Relaxed structures: Fm-3m ScSb(100) on P63/mmc InGaO3(11-20)

4 cells of ScSb(100) on 1 of InGaO3(11-20), with [001] along [1-100]; the film is strained by +2.4% and −2.0% in the plane and +0.1% along its normal. The learned potential PET-MAD placed the film on the substrate, for up to three pairs of terminations. DFT then relaxed up to 6 Å on each side of the interface, with the rest of the substrate held and the rest of the film rigid, and the same atoms of each slab alone.

The strained slab of Fm-3m ScSb(100) alone (16 Sb and 16 Sc atoms), relaxed in r2SCAN+rVV10:
32
Lattice="5.753 0 0 0 12.0271 0 0 0 22.4" pbc="T T F"
Sb 0.003 0.009 6.679
Sb 2.88 3.015 6.679
Sb 0.003 6.022 6.679
Sb 2.88 9.029 6.679
Sc 2.88 0.009 6.952
Sc 0.003 3.015 6.952
Sc 2.88 6.022 6.952
Sc 0.003 9.029 6.952
Sc 0.002 0.005 9.674
Sc 2.879 3.012 9.674
Sc 0.002 6.019 9.674
Sc 2.879 9.026 9.674
Sb 2.879 0.005 9.794
Sb 0.002 3.012 9.794
Sb 2.879 6.019 9.794
Sb 0.002 9.026 9.794
Sb 0.001 0.001 12.626
Sb 2.878 3.008 12.626
Sb 0.001 6.015 12.626
Sb 2.878 9.021 12.626
Sc 2.878 -0.001 12.719
Sc 0.002 3.006 12.719
Sc 2.878 6.013 12.719
Sc 0.002 9.02 12.719
Sc 0.001 0.005 15.451
Sc 2.878 3.011 15.451
Sc 0.001 6.018 15.451
Sc 2.878 9.025 15.451
Sb 2.879 0.003 15.751
Sb 0.003 3.01 15.751
Sb 2.879 6.017 15.751
Sb 0.003 9.024 15.751
